Relaxed crystal structures

MgHg2Se3 (Cmc21), relaxed in r2SCAN+rVV10:
{"group": "Cmc2_1", "cell": {"a": 12.836, "b": 7.426, "c": 7.035}, "sites": [["Hg", "8b", 0.1656, 0.328, 0], ["Mg", "4a", 0, 0.1658, 0.5004], ["Se", "8b", 0.1616, 0.3318, 0.3786], ["Se", "4a", 0, 0.1534, 0.8638]]}

Hg4SiSe6 (C222), relaxed in r2SCAN+rVV10:
{"group": "C222", "cell": {"a": 6.033, "b": 16.613, "c": 6.12}, "sites": [["Si", "2a", 0, 0, 0], ["Hg", "4h", 0, 0.1493, 0.5], ["Hg", "4g", 0, 0.6626, 0], ["Se", "8l", 0.2436, 0.0612, 0.2334], ["Se", "4k", 0.25, 0.25, 0.7355]]}

Hg2Se (Cmcm), relaxed in r2SCAN+D4:
{"group": "Cmcm", "cell": {"a": 5.645, "b": 5.736, "c": 10.264}, "sites": [["Hg", "8f", 0, 0.1658, 0.087], ["Se", "4c", 0, 0.5007, 0.25]]}

Hg2GeSe4 (P-42m), relaxed in r2SCAN+rVV10:
{"group": "P-42m", "cell": {"a": 5.99, "c": 5.352}, "sites": [["Ge", "1a", 0, 0, 0], ["Hg", "2f", 0.5, 0, 0.5], ["Se", "4n", 0.2518, 0.2518, 0.1979]]}

Hg2GeSe4 (Fddd), relaxed in r2SCAN+rVV10:
{"group": "Fddd", "origin": 2, "cell": {"a": 8.366, "b": 13.902, "c": 13.126}, "sites": [["Ge", "8a", 0.125, 0.125, 0.125], ["Hg", "16g", 0.125, 0.125, 0.4288], ["Se", "32h", 0.2775, 0.2113, 0.2457]]}
